Relaxed surfaces of CuNa3F6 (Ia-3)

Miller indices refer to the conventional cell with roughly a = 10.1 Å. A slab's termination, or an adsorbate's site, needn't be the most stable one. Unless it was free, the lattice is the bulk crystal's, which may come from another functional.

A (111) slab (16 Cu, 96 F and 48 Na atoms, net moment 15.7 μB), relaxed in r2SCAN+U with the first 68 atoms held:
160
Lattice="14.2661 0 0 7.133 12.3548 0 0 0 25.6689" pbc="T T F"
F 6.765 1.82 10.96
F 9.307 4.949 10.96
F 12.092 4.949 10.96
F 5.327 5.586 10.96
F 18.2 7.998 10.96
F 12.506 11.763 10.96
Na 10.984 0.164 11.146
Na 1.783 2.76 11.146
Na 8.916 2.76 11.146
Na 5.065 3.253 11.146
Na 7.418 6.342 11.146
Na 8.632 9.43 11.146
Cu 0 0 11.378
Cu 7.133 0 11.378
Cu 3.567 6.177 11.378
Cu 10.7 6.177 11.378
Na 12.768 2.924 11.611
Na 13.981 6.013 11.611
Na 16.334 9.102 11.611
Na 12.483 9.595 11.611
Na 19.616 9.595 11.611
Na 10.415 12.19 11.611
F 8.893 0.592 11.797
F 3.199 4.357 11.797
F 16.072 6.769 11.797
F 9.307 7.406 11.797
F 12.092 7.406 11.797
F 14.634 10.535 11.797
F 1.393 0.804 12.397
F 12.874 0.804 12.397
F 14.633 3.906 12.435
F 10.332 10.084 12.435
F 7.133 10.747 12.397
F 17.833 10.72 12.435
F 6.766 0.212 13.234
F 10.699 5.753 13.234
F 3.934 6.389 13.234
F 5.74 3.314 13.272
F 8.526 3.314 13.272
F 7.133 5.726 13.272
F 12.506 3.526 13.872
F 13.898 5.938 13.872
F 16.44 9.067 13.872
F 19.225 9.067 13.872
F 12.46 9.704 13.872
F 11.067 12.116 13.872
Na 8.632 1.194 14.058
Na 3.851 4.283 14.058
Na 8.916 6.878 14.058
Na 16.049 6.878 14.058
Na 12.198 7.371 14.058
Na 14.551 10.46 14.058
Cu 7.133 4.118 14.29
Cu 14.266 4.118 14.29
Cu 10.7 10.296 14.29
Cu 17.833 10.296 14.29
Na 2.068 0.865 14.523
Na 5.35 1.358 14.523
Na 12.483 1.358 14.523
Na 10.415 3.954 14.523
Na 5.635 7.043 14.523
Na 6.848 10.131 14.523
F 14.634 2.298 14.709
F 16.026 4.71 14.709
F 10.332 8.475 14.709
F 8.939 10.887 14.709
F 16.44 11.524 14.709
F 19.225 11.524 14.709
F 12.853 7.422 7.473
F 15.678 7.421 7.474
F 14.266 9.868 7.474
F 5.003 0.782 7.925
F 2.299 0.851 7.859
F 12.378 1.565 7.858
F 11.087 3.942 7.925
F 5.307 7.631 7.926
F 6.721 9.937 7.858
F 10.149 0.468 8.324
Na 14.583 2.17 8.267
F 2.462 3.33 8.327
F 8.786 8.554 8.321
Na 8.853 10.994 8.267
Na 19.36 11.544 8.267
Cu 3.682 1.961 8.43
Cu 10.726 2.209 8.429
Cu 6.99 8.185 8.429
Cu 14.265 8.237 8.448
Na 15.67 5.394 8.495
Na 11.101 8.441 8.492
Na 16.025 10.875 8.494
Na 6.905 1.751 8.69
F 8.92 2.809 8.711
F 5.104 3.225 8.711
Na 9.297 5.105 8.69
Na 5.196 5.499 8.69
F 7.373 6.321 8.711
Na 12.571 5.457 8.768
Na 17.52 8.16 8.769
Na 12.706 11.094 8.768
F 14.163 4.02 9.191
F 17.968 10.257 9.194
F 10.666 10.432 9.194
F 17.479 5.959 9.53
F 10.687 6.592 9.531
F 14.236 6.71 9.546
F 12.956 9.026 9.545
F 15.602 8.976 9.547
F 14.631 12.159 9.53
F 14.29 1.554 10.341
F 3.546 1.713 10.26
F 11.008 2.214 10.259
F 6.845 8.427 10.259
F 8.467 11.557 10.341
F 20.041 11.599 10.341
F 7.109 2.564 15.327
F 5.799 4.916 15.328
F 8.491 4.874 15.328
F 10.391 1.904 15.41
F 3.587 2.405 15.409
F 7.421 8.046 15.41
F 13.901 4.314 16.138
F 15.576 7.448 16.124
F 12.93 7.497 16.122
F 14.296 9.763 16.123
F 17.846 9.881 16.138
F 11.053 10.514 16.138
F 7.236 0.098 16.478
F 3.601 6.041 16.475
F 10.564 6.216 16.474
Na 15.826 5.379 16.901
Na 11.012 8.313 16.9
Na 15.961 11.016 16.901
F 2.029 0.894 16.958
F 12.479 1.309 16.958
Na 14.494 2.368 16.979
F 6.894 10.152 16.958
Na 9.07 10.974 16.979
Na 19.235 11.368 16.979
Cu 10.673 1.91 17.239
Cu 3.451 2.157 17.239
Na 12.507 5.598 17.174
Na 17.431 8.032 17.177
Cu 14.267 8.236 17.221
Cu 7.276 8.288 17.24
Na 12.862 11.079 17.174
F 4.671 0.788 17.342
F 11.251 3.65 17.345
F 5.48 7.919 17.348
Na 6.816 1.949 17.402
Na 9.172 4.929 17.402
Na 5.413 5.479 17.402
F 10.312 0.176 17.744
F 2.13 3.337 17.743
F 8.959 8.842 17.743
F 9.021 2.553 17.81
F 4.834 3.267 17.81
F 7.545 6.536 17.81
F 14.266 6.605 18.195
F 12.855 9.052 18.195
F 15.679 9.051 18.196

A (110) slab (8 Cu, 48 F and 24 Na atoms, net moment 8 μB), relaxed in r2SCAN+U with the first 33 atoms held:
80
Lattice="8.7362 0 0 -2.9121 8.2365 0 0 0 29.0858" pbc="T T F"
Na -1.689 7.371 11.652
F 3.95 4.949 11.757
F 4.787 7.406 11.758
F 3.312 2.271 12.783
F 1.038 3.88 12.783
Na 4.136 0.164 12.866
F 2.512 6.602 13.15
Cu 1.456 2.059 13.15
F 6.224 5.753 13.151
Cu 4.368 6.177 13.15
Na -1.224 3.954 13.435
F 1.874 0.239 13.518
F -0.4 1.847 13.518
F 3.949 4.949 14.543
F 4.786 7.406 14.543
Na 1.689 4.983 14.649
F 1.875 2.651 14.91
Na 4.136 2.76 14.933
Na -1.689 6.878 14.933
F 4.786 0.592 14.957
Na 7.048 1.194 15.218
F 6.261 3.314 15.324
F -0.437 4.922 15.324
F 1.875 6.416 16.349
F -0.4 8.024 16.349
Na 4.136 6.342 16.432
Cu 4.368 0 16.717
F -0.437 2.51 16.717
Cu -1.456 4.118 16.717
F 6.261 5.726 16.716
Na 1.689 1.895 17.001
F 6.224 0.212 17.084
F 3.949 1.82 17.084
Na 7.199 0.943 7.69
F 2.153 3.528 7.733
F -1.059 4.537 7.837
Na 4.059 2.672 7.868
Na -1.691 6.616 7.928
F 5.125 7.336 8.018
F 5.157 0.787 8.104
Na 1.123 5.342 8.123
F 0.237 7.426 8.286
F 5.409 3.846 9.144
F 7.763 2.262 9.261
Na 1.274 2.453 9.43
F 2.416 6.622 9.502
Cu 7.244 4.061 9.622
Cu 1.369 8.21 9.578
F 3.269 1.568 9.658
Na 4.569 6.133 9.802
F 0.319 4.392 10.044
F -1.929 5.848 10.015
F 5.383 0.785 10.902
F 0.441 7.394 11.022
Na 4.571 2.924 11.072
Na 7.508 1.323 11.386
F 1.03 1.471 11.4
F 6.791 3.456 11.367
Na 1.717 5.486 11.371
F -0.453 4.939 18.125
F 6.295 3.303 18.15
Na -1.259 7.052 18.198
F 3.84 5.401 18.357
Na 1.665 5.455 18.441
F 1.046 7.642 18.49
Na 7.548 1.344 18.574
F 0.918 0.761 18.69
Na 4.172 3.247 18.798
F 1.904 3.259 18.906
F 6.082 6.392 19.917
Na 7.052 4.337 19.98
F 3.972 7.91 20.019
Cu 1.515 2.053 20.205
Cu 4.33 6.151 20.201
F 3.292 1.685 20.295
F -0.183 2.693 20.302
Na 1.738 8.138 20.489
F 4.762 4.473 20.701
F 2.6 5.974 20.686
F 1.239 1.014 21.567

A (201) slab (20 Cu, 120 F and 60 Na atoms, net moment 16 μB), relaxed in r2SCAN+U with the first 72 atoms held:
200
Lattice="10.0876 0 0 0 22.5566 0 0 0 26.0983" pbc="T T F"
Na 7.566 0.36 10.974
Na 2.522 11.638 10.974
F 1.277 3.475 11.103
F 8.81 9.1 11.132
F 8.81 14.753 11.103
F 1.277 20.378 11.132
F 6.841 3.94 11.335
F 3.247 15.219 11.335
F 3.247 9.565 11.365
F 6.841 20.843 11.365
Na 5.044 2.436 11.561
Na 5.044 13.714 11.561
F 6.321 9.332 11.83
F 3.767 20.61 11.83
Cu 2.522 7.895 11.921
Cu 7.566 7.895 11.921
Cu 2.522 19.173 11.921
Cu 7.566 19.173 11.921
F 8.811 6.458 12.013
F 1.277 17.736 12.013
Na 0 2.076 12.281
Na 0 13.354 12.281
F 1.797 0.571 12.507
F 1.797 6.225 12.478
F 8.291 11.849 12.507
F 8.291 17.503 12.478
F 6.321 1.036 12.739
F 6.321 6.69 12.711
F 3.766 12.315 12.739
F 3.766 17.968 12.711
Na 2.522 4.151 12.869
Na 7.566 15.43 12.869
F 8.811 0.339 12.972
Na 4.641 10.15 13.049
Na 9.685 10.15 13.049
F 1.277 11.617 12.972
Na 0.403 21.429 13.049
Na 5.446 21.429 13.049
F 1.277 8.684 13.126
F 8.811 19.962 13.126
Na 7.566 4.871 13.229
Na 2.522 16.15 13.229
F 3.766 2.333 13.388
F 3.766 7.986 13.359
F 6.321 13.611 13.388
F 6.321 19.265 13.359
F 8.291 2.798 13.621
F 8.291 8.452 13.591
F 1.797 14.076 13.621
F 1.797 19.73 13.591
Na 0 6.947 13.817
Na 0 18.225 13.817
F 1.277 2.565 14.085
F 8.811 13.843 14.085
Cu 2.522 1.128 14.177
Cu 7.566 1.128 14.177
Cu 2.522 12.406 14.177
Cu 7.566 12.406 14.177
F 6.321 10.969 14.269
F 3.767 22.247 14.269
Na 5.044 6.587 14.537
Na 5.044 17.865 14.537
F 3.247 10.736 14.733
F 6.841 22.014 14.733
F 3.247 5.082 14.763
F 6.841 16.361 14.763
F 8.81 5.548 14.995
F 8.81 11.201 14.966
F 1.277 16.826 14.995
F 1.277 22.479 14.966
Na 2.522 8.663 15.125
Na 7.566 19.941 15.125
F 2.487 19.377 7.186
F 1.687 9.029 7.72
F 4.867 19.693 7.907
F 8.334 2.91 7.99
Na 0.087 4.34 7.995
F 1.66 14.197 8.009
Na 9.911 15.709 8.001
F 4.035 8.354 8.063
Cu 3.36 20.573 8.086
F 9.947 6.752 8.188
F 10.026 18.107 8.232
F 3.736 3.429 8.253
Cu 3.121 9.84 8.292
F 6.229 14.824 8.331
Na 4.676 1.529 8.402
Na 5.311 12.897 8.364
F 1.873 21.464 8.403
F 1.295 2.506 8.549
F 8.689 13.926 8.476
Na 2.117 17.599 8.538
Na 9.633 1.231 8.639
Na 7.857 6.274 8.588
Na 2.205 6.987 8.577
Na 0.243 12.516 8.59
F 2.182 11.253 8.659
Na 7.769 18.365 8.724
F 4.613 10.632 8.826
F 3.554 15.913 8.839
F 6.431 4.613 8.855
F 9.099 10.803 8.926
F 4.248 21.818 8.997
F 1.848 5.004 9.132
Na 9.878 8.837 9.144
F 8.147 16.354 9.191
Na 0.105 20.187 9.228
F 8.949 21.94 9.347
F 6.343 1.9 9.699
Cu 2.553 3.357 9.683
Cu 7.578 3.365 9.681
F 8.87 4.715 9.747
F 3.725 13.254 9.74
Cu 2.445 14.65 9.683
Cu 7.478 14.68 9.699
F 1.156 16.003 9.754
Na 5.082 8.711 10.149
F 6.723 12.957 10.127
F 3.312 1.675 10.183
F 6.891 7.391 10.189
F 3.19 18.743 10.164
Na 5.147 20.052 10.211
F 8.785 2.161 10.5
F 1.33 7.897 10.462
F 1.254 13.366 10.471
F 8.791 19.124 10.521
Na 7.717 11.018 10.565
Na 4.641 16.859 10.604
Na 5.431 5.591 10.697
F 3.745 7.081 10.723
F 6.362 18.356 10.665
Na 2.538 22.232 10.667
Na 0.436 5.717 10.755
Na 9.624 16.991 10.768
F 3.781 4.143 10.916
F 6.285 15.433 10.987
F 6.285 4.868 15.111
F 3.781 16.158 15.182
Na 9.625 3.31 15.33
Na 0.436 14.585 15.344
F 6.362 1.944 15.433
F 3.745 13.22 15.376
Na 5.431 14.71 15.402
Na 2.539 20.625 15.431
Na 4.641 3.441 15.493
Na 7.717 9.283 15.533
F 8.792 1.177 15.577
F 1.254 6.935 15.628
F 1.33 12.404 15.636
F 8.785 18.14 15.598
Na 5.146 0.248 15.888
F 3.19 1.559 15.934
Na 5.082 11.59 15.949
F 6.891 12.91 15.91
F 3.313 18.626 15.916
F 6.723 7.344 15.971
F 1.156 4.298 16.344
Cu 7.478 5.621 16.4
Cu 2.446 5.651 16.415
F 3.725 7.046 16.359
F 8.87 15.586 16.352
Cu 2.553 16.944 16.415
Cu 7.578 16.936 16.418
F 6.343 18.401 16.399
F 8.949 20.918 16.751
Na 0.106 0.113 16.87
F 8.147 3.947 16.907
Na 9.879 11.464 16.954
F 1.848 15.297 16.967
F 4.248 21.038 17.103
F 9.1 9.498 17.173
F 6.431 15.688 17.243
F 3.554 4.387 17.259
F 4.612 9.668 17.273
Na 7.769 1.936 17.374
F 2.181 9.05 17.439
Na 0.243 7.785 17.509
Na 2.207 13.314 17.519
Na 7.857 14.027 17.511
F 1.295 17.796 17.55
Na 9.633 19.07 17.459
Na 2.117 2.701 17.56
F 8.689 6.375 17.623
Na 5.312 7.404 17.735
Na 4.676 18.77 17.698
F 1.874 21.393 17.696
F 6.23 5.477 17.768
Cu 3.121 10.461 17.807
F 3.736 16.87 17.846
F 10.027 2.194 17.867
F 9.946 13.548 17.911
F 4.037 11.945 18.037
Cu 3.36 22.282 18.015
Na 9.911 4.591 18.097
F 1.661 6.103 18.09
Na 0.087 15.962 18.103
F 8.334 17.392 18.108
F 4.867 0.607 18.193
F 1.688 11.274 18.378
F 2.487 0.922 18.912

A (100) slab (12 Cu, 72 F and 36 Na atoms, net moment 12 μB), relaxed in r2SCAN+U:
120
Lattice="10.0876 0 0 0 10.0876 0 0 0 29.9515" pbc="T T F"
Na 4.741 2.746 8.123
Na 0.302 7.79 8.123
Na 8.964 4.038 8.353
Na 6.167 9.082 8.354
F 2.936 1.621 8.594
F 8.529 1.825 8.568
F 6.703 3.692 8.566
F 2.107 6.665 8.594
F 6.602 6.869 8.568
F 8.429 8.736 8.566
F 0.988 3.456 8.793
F 4.056 8.499 8.793
F 5.998 1.199 9.148
F 9.133 6.243 9.148
F 3.534 4.007 9.425
F 1.509 9.051 9.425
Na 9.655 0.188 9.716
Na 5.476 5.232 9.715
Na 4.087 0.304 9.885
Cu 7.321 2.412 9.875
Na 0.957 5.348 9.884
Cu 7.81 7.456 9.875
Cu 2.271 2.721 9.977
Cu 2.772 7.765 9.977
F 8.602 3.668 10.532
F 6.53 8.712 10.532
F 1.106 1.394 10.684
F 3.938 6.438 10.684
F 8.106 1.201 11.079
F 6.135 3.232 11.102
F 7.025 6.244 11.079
F 8.996 8.276 11.102
F 3.547 1.962 11.189
F 1.497 7.006 11.189
F 1.581 3.879 11.335
F 3.462 8.923 11.335
Na 9.952 2.562 12.053
Na 5.179 7.606 12.053
Na 7.494 4.584 12.428
Na 7.637 9.627 12.428
Na 2.423 0.445 12.465
Na 2.621 5.489 12.465
Na 4.98 2.509 12.841
Na 0.064 7.554 12.842
F 6.877 1.265 13.719
F 1.231 1.842 13.746
F 8.78 3.284 13.734
F 3.253 3.776 13.744
F 8.254 6.309 13.719
F 3.813 6.885 13.746
F 6.352 8.327 13.735
F 1.792 8.82 13.744
F 3.736 1.263 14.224
F 6.291 3.735 14.244
F 1.308 6.307 14.223
F 8.84 8.779 14.244
Na 0.399 0 14.976
Na 5.432 0 14.976
Cu 2.522 2.522 14.976
Cu 7.566 2.522 14.976
Na 4.645 5.044 14.976
Na 9.699 5.044 14.976
Cu 2.522 7.566 14.976
Cu 7.566 7.566 14.976
F 8.84 1.309 15.708
F 1.308 3.781 15.728
F 6.292 6.352 15.707
F 3.736 8.825 15.728
F 1.791 1.268 16.207
F 6.352 1.76 16.217
F 3.813 3.202 16.206
F 8.254 3.779 16.233
F 3.252 6.311 16.207
F 8.78 6.804 16.217
F 1.231 8.246 16.206
F 6.877 8.822 16.233
Na 0.064 2.534 17.11
Na 4.98 7.578 17.11
Na 7.637 0.46 17.523
Na 2.621 4.598 17.486
Na 7.494 5.504 17.523
Na 2.423 9.642 17.486
Na 5.179 2.482 17.898
Na 9.953 7.525 17.898
F 3.463 1.165 18.616
F 1.581 6.209 18.616
F 8.997 1.811 18.849
F 1.497 3.082 18.762
F 6.135 6.856 18.849
F 3.547 8.126 18.762
F 7.026 3.843 18.872
F 8.106 8.887 18.872
F 3.938 3.65 19.268
F 1.106 8.694 19.268
F 6.53 1.375 19.419
F 8.602 6.419 19.419
Cu 2.772 2.323 19.974
Cu 2.272 7.367 19.974
Cu 7.81 2.632 20.077
Na 0.957 4.74 20.067
Cu 7.322 7.676 20.077
Na 4.087 9.783 20.067
Na 5.477 4.855 20.236
Na 9.655 9.899 20.236
F 1.509 1.037 20.527
F 3.535 6.08 20.527
F 9.133 3.845 20.803
F 5.998 8.889 20.803
F 4.056 1.588 21.158
F 0.988 6.632 21.158
F 8.429 1.351 21.386
F 6.602 3.219 21.383
F 2.108 3.423 21.357
F 6.703 6.395 21.386
F 8.53 8.262 21.383
F 2.937 8.467 21.357
Na 6.167 1.006 21.598
Na 8.964 6.049 21.598
Na 0.303 2.298 21.828
Na 4.742 7.342 21.828

A (110) slab (8 Cu, 48 F and 24 Na atoms, net moment 10 μB), relaxed in r2SCAN+U with the first 33 atoms held:
80
Lattice="8.7362 0 0 -2.9121 8.2365 0 0 0 29.4535" pbc="T T F"
F 1.875 6.416 12.369
F -0.4 8.024 12.369
Na 4.136 6.342 12.452
Cu 4.368 0 12.737
F -0.437 2.51 12.737
Cu -1.456 4.118 12.737
F 6.261 5.726 12.736
Na 1.689 1.895 13.021
F 6.224 0.212 13.104
F 3.949 1.82 13.104
F 6.261 3.314 14.13
F -0.437 4.923 14.129
Na -1.224 7.043 14.235
Na 7.513 1.358 14.52
Na 1.689 5.477 14.52
F 3.949 5.586 14.543
F 1.038 7.644 14.497
Na 4.136 3.253 14.805
F 1.038 0.831 14.91
F 1.875 3.288 14.911
F 6.224 6.389 15.936
F 3.95 7.998 15.936
Na 7.048 4.283 16.019
F 3.312 1.635 16.304
Cu 1.456 2.059 16.303
F -0.4 2.484 16.303
Cu 4.368 6.177 16.303
Na 1.689 8.072 16.588
F 4.786 4.357 16.671
F 2.512 5.965 16.671
F 1.037 0.831 17.696
F 1.874 3.288 17.696
Na 7.513 0.865 17.802
F 1.239 1.615 7.415
F 4.313 6.826 7.702
Na 0.016 0.013 8.25
F 1.056 3.92 8.835
F 3.426 2.3 8.875
Na 4.028 0.124 8.953
F 5.859 5.412 9.087
Cu 1.562 2.142 9.158
Cu 4.151 5.96 9.224
F 2.443 6.467 9.268
Na -1.176 3.869 9.428
F 1.877 0.227 9.498
F -0.32 1.833 9.527
F 4.911 7.449 10.542
Na 1.596 4.917 10.732
F 3.864 4.919 10.66
Na -1.693 6.873 10.934
F 4.806 0.555 10.971
F 1.92 2.679 10.979
Na 4.161 2.712 10.974
Na 7.097 1.177 11.235
F 6.268 3.301 11.344
F -0.497 4.934 11.309
Na 4.127 2.73 18.069
F 4.775 6.743 18.075
F -1.007 4.667 18.159
Na -1.702 6.855 18.184
Na 1.223 5.32 18.403
F 0.427 7.446 18.423
F 5.381 0.839 18.462
Na 1.283 2.274 19.506
F 5.491 3.71 19.476
F 7.824 2.207 19.574
Cu 4.324 0.014 19.847
F 2.461 6.677 19.846
F 3.312 1.636 19.9
Cu 7.287 4.064 19.916
Na 4.459 5.664 20.031
F 0.397 4.279 20.335
F -2.001 5.819 20.272
F 0.324 7.493 21.143
F 5.387 0.734 21.257
Na 4.589 2.852 21.376
Na 7.36 1.376 21.51
F 3.342 4.568 21.588
Na 1.496 5.676 21.618
F 6.867 3.468 21.676

A (211) slab (12 Cu, 72 F and 36 Na atoms, net moment 11.2 μB), relaxed in r2SCAN+U with the first 46 atoms held:
120
Lattice="8.7362 0 0 0 14.2661 0 0 0 27.1753" pbc="T T F"
F 7.698 5.327 11.317
F 8.299 9.307 11.529
F 8.299 12.092 11.528
F 3.95 1.393 11.555
Na 1.689 12.768 11.59
F 3.949 12.874 11.555
Na 1.224 5.065 11.918
Na 1.689 1.783 12.083
Na 1.689 8.916 12.083
F 3.949 8.893 12.192
F 6.261 10.7 12.333
F 6.224 0 12.359
F 6.861 3.199 12.545
Na 4.601 3.282 12.619
F 2.512 6.765 12.572
Cu 4.368 0 12.784
Cu 4.368 7.133 12.784
Na 4.136 10.984 12.948
F 6.224 7.501 12.996
F 1.875 11.067 13.023
F 2.512 0 13.208
F 2.475 3.566 13.235
F 4.787 5.373 13.375
Na 7.048 5.35 13.484
Na 7.048 12.483 13.484
Na 7.513 9.201 13.649
F 4.787 1.392 14.012
Na 7.048 1.499 13.978
F 0.437 2.174 14.039
F 0.437 4.959 14.038
F 4.786 12.873 14.012
F 1.038 8.939 14.251
F 3.95 7.5 14.604
F 8.336 11.067 14.63
Na 1.689 6.848 14.678
Cu 1.456 3.567 14.843
Cu 1.456 10.7 14.843
Na 1.224 0.285 15.007
F 3.312 10.332 15.055
F 7.698 13.899 15.081
F 1.874 12.46 15.435
F 2.475 2.174 15.647
F 2.475 4.959 15.647
Na 4.601 5.635 15.708
F 6.861 5.741 15.673
F 6.862 8.526 15.674
F 0.923 5.719 7.297
F 0.908 8.413 7.474
Na 2.341 4.138 7.825
Na 7.511 5.694 7.777
F 0.298 0.162 7.926
F 4.444 3.767 7.909
F 3.242 6.978 7.923
Na 7.532 8.71 8.242
Na 8.356 12.445 8.306
F 6.016 7.095 8.463
F 3.945 10.388 8.519
F 2.15 1.995 8.576
Cu 1.523 6.988 8.595
Na 1.855 10.104 8.552
F 3.865 0.031 8.773
Cu 2.014 0.134 8.791
Na 8.718 2.109 8.937
F 7.558 3.944 8.936
F 1.865 12.519 9.016
Na 4.524 5.538 9.199
F 8.479 10.522 9.201
F 8.538 7.011 9.311
Na 4.636 2.101 9.366
Na 4.315 8.43 9.438
Na 4.364 12.254 9.422
F 2.08 5.501 9.662
F 6.557 12.174 9.711
F 2.065 8.302 9.866
F 6.254 9.417 9.95
F 6.84 1.804 10.114
F 0.953 0.324 10.493
F 5.373 3.944 10.564
Na 7.445 14.053 10.649
Cu 7.322 10.696 10.741
Cu 7.214 3.592 10.751
Na 6.907 7.357 10.804
F 0.308 3.121 10.949
F 4.744 6.759 10.992
Na 4.084 12.477 15.975
Na 4.587 8.8 16.213
F 6.926 1.818 16.309
Na 4.599 1.939 16.273
F 0.395 3.61 16.42
F 0.388 7.132 16.441
F 1.119 10.313 16.675
Na 7.522 10.352 16.799
F 5.409 14.062 16.78
Cu 7.3 0.027 16.899
Cu 7.304 7.132 16.914
F 0.46 0.247 17.106
Na 7.032 3.928 17.116
F 5.468 7.105 17.351
F 4.957 10.821 17.369
F 7.542 12.481 17.388
F 4.844 3.944 17.454
Na 1.226 5.362 17.585
Na 1.344 2.094 17.668
Na 1.009 12.427 17.667
Na 1.231 8.479 18.12
F 7.711 8.524 18.13
F 7.714 5.777 18.168
F 3.371 12.604 18.236
F 2.646 6.795 18.307
F 3.445 9.072 18.285
Cu 3.447 10.813 18.317
F 3.403 1.504 18.372
F 7.115 0.499 18.674
F 2.285 3.713 18.861
Na 4.528 5.902 18.861
Na 5.023 14.253 18.987
F 1.938 10.809 19.221
Cu 3.83 2.965 19.323
F 5.195 2.081 19.943
F 4.204 4.313 20.358

A (332) slab (20 Cu, 120 F and 60 Na atoms, net moment 20.7 μB), relaxed in r2SCAN+U with the first 82 atoms held:
200
Lattice="14.2661 0 0 0 16.7285 0 0 0 26.797" pbc="T T F"
F 3.567 13.021 11.246
F 6.765 4.001 11.342
Na 5.065 5.444 11.276
Na 13.981 8.243 11.254
F 1.806 9.02 11.306
Na 1.783 4.958 11.362
Na 8.916 4.958 11.362
F 10.332 12.395 11.357
F 3.199 6.644 11.725
F 13.899 14.98 11.711
F 5.373 1.625 11.763
Na 10.984 2.403 11.814
Na 12.768 5.201 11.792
Cu 0 2.281 12.072
Cu 7.133 2.281 12.072
Na 3.282 2.16 12.329
F 8.893 2.937 12.38
F 0.367 6.311 12.432
F 11.067 14.646 12.418
Na 1.499 16.089 12.352
F 7.501 0.562 12.801
F 3.934 8.896 12.787
F 12.46 12.271 12.838
Na 5.35 16.332 12.781
Na 12.483 16.332 12.781
F 1.393 3.25 12.935
F 12.874 3.251 12.935
F 7.133 8.25 12.939
F 10.699 8.269 12.898
F 2.174 11.644 12.949
F 4.959 11.644 12.949
Na 0.285 13.048 12.89
Na 9.201 15.847 12.867
Cu 3.567 12.927 13.147
Cu 10.7 12.927 13.147
F 2.174 14.209 13.345
F 4.959 14.209 13.346
F 0 0.875 13.355
F 10.7 0.855 13.396
F 5.74 5.875 13.359
F 8.526 5.874 13.359
Na 12.198 10.006 13.427
Na 6.848 12.805 13.405
F 3.199 0.229 13.507
F 13.898 8.563 13.493
Na 1.783 9.521 13.513
Na 8.916 9.521 13.513
F 8.939 13.582 13.456
F 6.766 2.813 13.862
F 12.506 6.188 13.914
Na 5.635 9.764 13.942
F 10.332 11.207 13.876
Na 3.851 6.965 13.965
Cu 0 6.843 14.222
Cu 7.133 6.843 14.222
Na 8.632 3.923 14.503
Na 10.415 6.722 14.48
F 1.76 7.499 14.531
F 3.934 2.48 14.569
F 7.5 10.873 14.583
Na 5.35 4.166 14.932
Na 12.483 4.166 14.932
F 11.067 13.458 14.938
F 5.327 0.105 14.988
Na 7.418 0.882 15.04
Na 2.068 3.681 15.018
F 0.368 5.124 14.952
F 3.566 12.832 15.048
F 5.741 7.813 15.086
F 8.526 7.812 15.086
F 0 12.812 15.09
F 9.307 16.206 15.099
F 12.092 16.206 15.1
Cu 3.567 0.76 15.298
Cu 10.7 0.76 15.298
F 9.307 2.043 15.496
F 12.092 2.043 15.496
F 3.567 5.418 15.547
F 7.133 5.437 15.505
F 1.392 10.436 15.51
F 12.873 10.437 15.51
Na 13.981 0.639 15.555
F 14.058 5.902 7.772
F 11.116 5.443 8.034
F 12.427 3.073 8.327
F 2.197 2.515 8.448
Na 1.475 7.078 8.356
Na 0.215 3.912 8.524
Na 12.468 7.187 8.517
F 4.911 2.567 8.589
Na 9.306 6.654 8.632
Na 5.283 7.285 8.637
F 7.149 15.864 8.718
Cu 10.79 3.807 8.816
F 4.789 5.076 8.899
Cu 3.518 3.713 8.963
F 9.022 4.367 8.985
F 2.162 4.998 9.013
F 8.549 13.494 9.045
F 13.859 16.007 9.036
F 10.269 2.072 9.122
Na 6.819 3.968 9.095
F 7.211 6.468 9.053
F 10.674 8.445 9.098
F 14.197 8.379 9.059
F 5.725 13.501 9.056
Na 1.708 0.42 9.244
Na 12.224 0.842 9.184
F 3.251 7.838 9.226
F 12.462 13.767 9.514
Na 8.874 0.326 9.577
Na 5.613 0.645 9.693
F 6.939 10.171 9.816
Cu 7.139 14.387 9.917
Na 3.966 14.663 9.918
F 1.644 14.865 9.947
Cu 14.125 14.416 9.967
F 3.584 0.042 10.176
Na 8.609 11.532 10.179
F 7.486 1.826 10.275
F 3.956 10.084 10.322
Na 10.396 14.378 10.251
F 10.812 16.524 10.422
Na 5.435 11.675 10.509
F 0.273 12.65 10.542
F 11.089 4.241 10.586
Na 12.349 11.777 10.609
Na 7.462 8.228 10.707
Na 2.159 11.268 10.734
F -0.001 3.685 10.763
F 3.578 3.723 10.802
F 9.422 7.014 10.844
F 12.103 7.053 10.814
F 5.313 7.704 10.78
F 8.462 15.285 10.888
F 5.844 15.362 10.87
Cu 3.577 8.385 11.014
Cu 10.732 8.36 10.991
F 1.343 1.328 11.193
F 12.916 1.356 11.183
F 9.332 9.61 11.167
F 12.122 9.664 11.153
F 7.132 12.943 11.191
F 1.82 1.439 15.634
F 10.369 4.763 15.604
Na 5.069 14.518 15.596
F 6.866 13.152 15.658
Na 1.773 14.046 15.691
Na 8.985 14.07 15.716
F 13.91 7.368 16.017
F 3.214 15.773 16.041
F 3.574 9.064 16.125
Na 12.778 14.246 16.148
Na 11.028 11.494 16.198
Cu 7.26 11.429 16.32
F 5.469 11.008 16.368
Na 3.228 11.192 16.419
Cu 0.022 11.402 16.405
F 0.315 15.458 16.545
Na 1.557 8.502 16.607
F 8.923 12.052 16.735
F 11.13 6.988 16.789
Na 12.572 8.82 17.026
F 3.964 1.286 17.099
Na 5.439 8.714 17.056
F 7.172 0.64 17.191
F 10.678 0.676 17.212
F 12.495 4.692 17.242
Na 0.307 5.564 17.154
Na 9.135 8.253 17.197
F 7.491 9.811 17.225
F 1.441 12.361 17.228
F 10.661 9.683 17.327
F 12.914 12.334 17.281
F 2.136 4.111 17.386
F 4.825 4.101 17.412
Cu 10.681 5.282 17.365
Cu 3.528 5.425 17.395
Na 12.101 2.402 17.707
Na 6.883 5.315 17.722
F 0.092 9.983 17.658
F 5.791 14.962 17.71
Na 1.902 1.887 17.822
F 2.19 6.638 17.783
F 8.465 14.887 17.788
F 14.001 1.4 17.895
Na 8.93 2.005 17.891
F 9.063 6.023 17.883
F 4.889 6.605 17.852
Na 5.666 2.12 18.209
Na 3.888 16.043 18.239
F 7.353 3.349 18.261
F 10.388 3.698 18.27
Cu 0.041 16.175 18.321
Cu 7.142 16.023 18.429
F 12.586 15.571 18.463
Na 10.378 15.751 18.618
F 1.785 16.552 18.798
F 8.511 0.119 19.385
F 5.774 0.151 19.365
